Relaxed surfaces of YInF6 (P21/m)

Miller indices refer to the conventional cell with roughly a = 6.0 Å, b = 6.7 Å, c = 4.6 Å, beta = 91.0°. A slab's termination, or an adsorbate's site, needn't be the most stable one. Unless it was free, the lattice is the bulk crystal's, which may come from another functional.

A (010) slab (24 F, 4 In and 4 Y atoms), relaxed in r2SCAN+rVV10:
32
Lattice="4.5728 0 0 -0.1724 5.9796 0 0 0 27.9771" pbc="T T F"
F 3.706 1.974 7.68
F 2.899 5.119 7.681
F 0.547 5.78 8.717
F 1.604 2.724 8.842
In 2.529 0.763 8.937
Y 4.181 3.769 8.878
F 3.805 1.967 10.219
F 2.854 5.02 10.197
F 1.555 0.884 11.014
F 0.571 4.02 11.012
F 3.957 0.151 12.313
Y 0.169 2.183 12.298
F 2.675 3.195 12.324
In 1.941 5.181 12.297
F 1.602 0.927 13.523
F 0.541 4.038 13.55
F 3.859 1.941 14.427
F 2.798 5.053 14.454
In 2.459 0.798 15.681
F 1.726 2.785 15.653
Y 4.231 3.797 15.679
F 0.444 5.828 15.664
F 3.829 1.959 16.965
F 2.845 5.096 16.963
F 1.547 0.959 17.78
F 0.596 4.013 17.758
In 1.871 5.217 19.04
Y 0.219 2.21 19.099
F 2.796 3.256 19.135
F 3.854 0.199 19.26
F 1.501 0.86 20.296
F 0.694 4.005 20.297

A (010) slab (36 F, 6 In and 6 Y atoms), relaxed in r2SCAN+rVV10 with the first 20 atoms held:
48
Lattice="4.5728 0 0 -0.1724 5.9796 0 0 0 34.7461" pbc="T T F"
F 1.594 0.929 13.54
F 0.558 4.029 13.558
F 3.842 1.95 14.419
F 2.806 5.05 14.438
In 2.458 0.787 15.681
F 1.714 2.767 15.681
Y 4.246 3.801 15.681
F 0.429 5.842 15.681
F 3.842 1.95 16.943
F 2.806 5.05 16.924
F 1.594 0.929 17.822
F 0.558 4.029 17.803
F 3.971 0.138 19.065
Y 0.155 2.179 19.065
F 2.687 3.213 19.065
In 1.942 5.193 19.065
F 1.594 0.929 20.309
F 0.558 4.029 20.327
F 3.842 1.95 21.188
F 2.806 5.05 21.206
F 3.708 1.977 7.682
F 2.902 5.121 7.683
F 0.549 5.782 8.72
F 1.606 2.726 8.845
In 2.532 0.765 8.939
Y 4.183 3.771 8.881
F 3.809 1.966 10.219
F 2.855 5.022 10.198
F 1.561 0.885 11.022
F 0.571 4.024 11.017
F 3.961 0.151 12.311
Y 0.17 2.183 12.3
F 2.678 3.196 12.315
In 1.945 5.182 12.299
In 2.455 0.797 22.447
F 1.722 2.784 22.431
Y 4.23 3.796 22.446
F 0.439 5.828 22.435
F 3.829 1.955 23.729
F 2.839 5.094 23.725
F 1.546 0.957 24.548
F 0.591 4.013 24.527
In 1.868 5.215 25.807
Y 0.217 2.208 25.865
F 2.794 3.254 25.901
F 3.851 0.197 26.026
F 1.498 0.858 27.063
F 0.692 4.003 27.064
